Relaxed structures from a DFT study of these cases:
- the sublimation Al2(C7H13N2)2(Me)4(s) → Al2(C7H13N2)2(Me)4(g) (C7H13N2 has SMILES CC(C)[N-]C1=NCCC1); molecular crystal, 2 formula units per primitive cell
- the sublimation 1/2 Al2(C7H13N2)2(Me)4(s) → AlC9H19N2(g) (C7H13N2 has SMILES CC(C)[N-]C1=NCCC1); molecular crystal, 2 formula units per primitive cell
- gaseous Al2(C7H13N2)2(Me)4 in the saturated vapor over solid Al2(C7H13N2)2(Me)4 (C7H13N2 has SMILES CC(C)[N-]C1=NCCC1); molecular crystal, 2 formula units per primitive cell
- gaseous AlC9H19N2 in the saturated vapor over solid Al2(C7H13N2)2(Me)4 (C7H13N2 has SMILES CC(C)[N-]C1=NCCC1); molecular crystal, 2 formula units per primitive cell
- gaseous Al2(C7H13N2)2(Me)4 (C7H13N2 has SMILES CC(C)[N-]C1=NCCC1); 2 formula units per primitive cell
- gaseous AlC9H19N2, the monomer of Al2(C7H13N2)2(Me)4 (C7H13N2 has SMILES CC(C)[N-]C1=NCCC1); 2 formula units per primitive cell

They can include metastable forms, forms that only their symmetry keeps from distorting, and reference structures, such as a clean host or a free molecule. Many lattices were held, and may come from another functional.

The crystal (AlC9H19N2), relaxed in rev-vdW-DF2 with the lattice free:
{"group": "P2_1/c", "cell": {"a": 7.899, "b": 8.36, "c": 17.614, "beta": 115.03}, "sites": [["Al", "4e", 0.2224, 0.5921, 0.0576], ["C", "4e", 0.0656, 0.7119, 0.1773], ["C", "4e", 0.1344, 0.2117, 0.4702], ["C", "4e", 0.1558, 0.5715, 0.2367], ["C", "4e", 0.184, 0.6366, 0.7067], ["C", "4e", 0.1907, 0.6916, 0.9495], ["C", "4e", 0.2506, 0.1471, 0.9661], ["C", "4e", 0.3489, 0.1005, 0.0589], ["C", "4e", 0.3673, 0.2388, 0.6041], ["C", "4e", 0.4797, 0.6382, 0.1445], ["H", "4e", 0.05, 0.738, 0.9099], ["H", "4e", 0.071, 0.2344, 0.3213], ["H", "4e", 0.0713, 0.0378, 0.7145], ["H", "4e", 0.1181, 0.5338, 0.6656], ["H", "4e", 0.168, 0.6007, 0.2998], ["H", "4e", 0.168, 0.05, 0.9252], ["H", "4e", 0.2024, 0.6049, 0.7704], ["H", "4e", 0.225, 0.6037, 0.9112], ["H", "4e", 0.2593, 0.0177, 0.0743], ["H", "4e", 0.2909, 0.7086, 0.4621], ["H", "4e", 0.297, 0.5466, 0.2415], ["H", "4e", 0.3234, 0.6549, 0.7083], ["H", "4e", 0.352, 0.1891, 0.9423], ["H", "4e", 0.3535, 0.2494, 0.1637], ["H", "4e", 0.4207, 0.0899, 0.379], ["H", "4e", 0.478, 0.0879, 0.2923], ["H", "4e", 0.4848, 0.042, 0.0759], ["H", "4e", 0.4941, 0.2316, 0.8479], ["H", "4e", 0.4965, 0.6821, 0.8816], ["N", "4e", 0.0287, 0.6653, 0.0901], ["N", "4e", 0.214, 0.1384, 0.5445]]}

A free molecule (2 Al, 18 C, 38 H and 4 N atoms), relaxed in rev-vdW-DF2:
62
pbc="F F F"
H 2.598 1.044 -2.456
H 3.563 -0.025 -3.515
H 1.796 -0.225 -3.421
H 3.174 -3.115 -1.355
H 4.056 -2.448 -2.754
H 2.3 -2.722 -2.854
H -2.598 -1.044 2.456
H -3.563 0.025 3.515
H -1.796 0.225 3.421
H -3.174 3.115 1.355
H -4.056 2.448 2.754
H -2.3 2.722 2.854
H -4.036 0.544 -1.266
H -3.728 2.19 -0.653
H 4.036 -0.544 1.266
H 3.728 -2.19 0.653
H -2.054 -0.221 -3.344
H -0.813 1.048 -3.418
H 2.054 0.221 3.344
H 0.813 -1.048 3.418
H -2.297 2.726 -2.551
H -3.518 1.717 -3.37
H 2.297 -2.726 2.551
H 3.518 -1.717 3.37
H 3.781 -0.657 -1.131
H -3.781 0.657 1.131
H -0.832 -2.033 1.217
H -0.366 -3.422 0.213
H -1.946 -2.662 -0.014
H 0.179 -1.717 -3.887
H -1.314 -2.387 -3.215
H 0.207 -3.228 -2.957
H 0.832 2.033 -1.217
H 0.366 3.422 -0.213
H 1.946 2.662 0.014
H -0.179 1.717 3.887
H 1.314 2.387 3.215
H -0.207 3.228 2.957
C -2.02 0.803 -0.548
C 2.02 -0.803 0.548
N -1.193 0.292 -1.464
N 1.193 -0.292 1.464
N 1.726 -0.86 -0.751
N -1.726 0.86 0.751
C 2.696 0.017 -2.837
C 3.111 -2.399 -2.189
C -2.696 -0.017 2.837
C -3.111 2.399 2.189
C -3.281 1.35 -1.199
C 3.281 -1.35 1.199
C -1.656 0.665 -2.82
C 1.656 -0.665 2.82
C -2.747 1.721 -2.587
C 2.747 -1.721 2.587
C 2.878 -0.972 -1.683
C -2.878 0.972 1.683
C -0.883 -2.444 0.198
C -0.241 -2.221 -3.001
C 0.883 2.444 -0.198
C 0.241 2.221 3.001
Al -0.115 -1.31 -1.235
Al 0.115 1.31 1.235

A free molecule (1 Al, 9 C, 19 H and 2 N atoms), relaxed in rev-vdW-DF2:
31
pbc="F F F"
H -0.341 -2.981 -2.01
H -0.988 -3.734 -0.548
H 0.645 -3.037 -0.534
H -3.196 0.402 -0.484
H -3.708 -1.299 -0.47
H -3.079 -0.58 -1.958
H 2.887 0.196 -0.573
H 3.044 1.044 -2.137
H 2.186 -0.522 -2.044
H -0.613 2.022 -2.37
H 0.963 2.117 -3.209
H 0.092 0.564 -3.115
H 1.844 1.48 1.738
H 0.258 2.267 1.87
H -0.733 -1.309 3.434
H -1.689 0.158 3.121
H 0.293 1.201 4.078
H 1.341 -0.106 3.48
H 1.262 2.098 -0.722
N 0.17 0.334 -0.433
C 0.161 0.365 0.893
N -0.615 -0.576 1.447
Al -1.122 -1.15 -0.359
C -0.38 -2.888 -0.911
C -2.946 -0.604 -0.863
C 2.372 0.428 -1.519
C 0.33 1.49 -2.565
C 0.775 1.292 1.914
C -0.738 -0.357 2.881
C 0.481 0.533 3.226
C 1.045 1.152 -1.257

A free molecule (1 Al, 9 C, 19 H and 2 N atoms), relaxed in rev-vdW-DF2:
31
pbc="F F F"
H -3.618 -0.543 -1.341
H -3.182 -1.722 -0.098
H -2.208 -1.596 -1.578
H -1.541 2.206 1.841
H -2.718 0.961 2.304
H -3.142 2.158 1.073
H 0.528 -0.406 3.1
H 1.16 -2.078 3.168
H -0.496 -1.769 2.581
H 1.469 -2.494 -0.583
H 1.731 -3.313 0.982
H 0.071 -3.02 0.387
H 2.523 1.522 -0.204
H 2.695 0.036 -1.161
H 0.246 3.198 -1.54
H -0.312 2.281 -2.958
H 1.735 1.043 -3.128
H 2.413 2.535 -2.435
H 2.087 -0.842 1.197
N 0.213 -0.303 0.434
C 0.659 0.514 -0.512
N -0.311 1.192 -1.138
Al -1.612 0.331 0.05
C -2.76 -1.008 -0.826
C -2.316 1.527 1.446
C 0.536 -1.38 2.589
C 1.088 -2.599 0.444
C 2.041 0.901 -0.981
C 0.259 2.2 -2.021
C 1.71 1.711 -2.253
C 1.054 -1.242 1.158
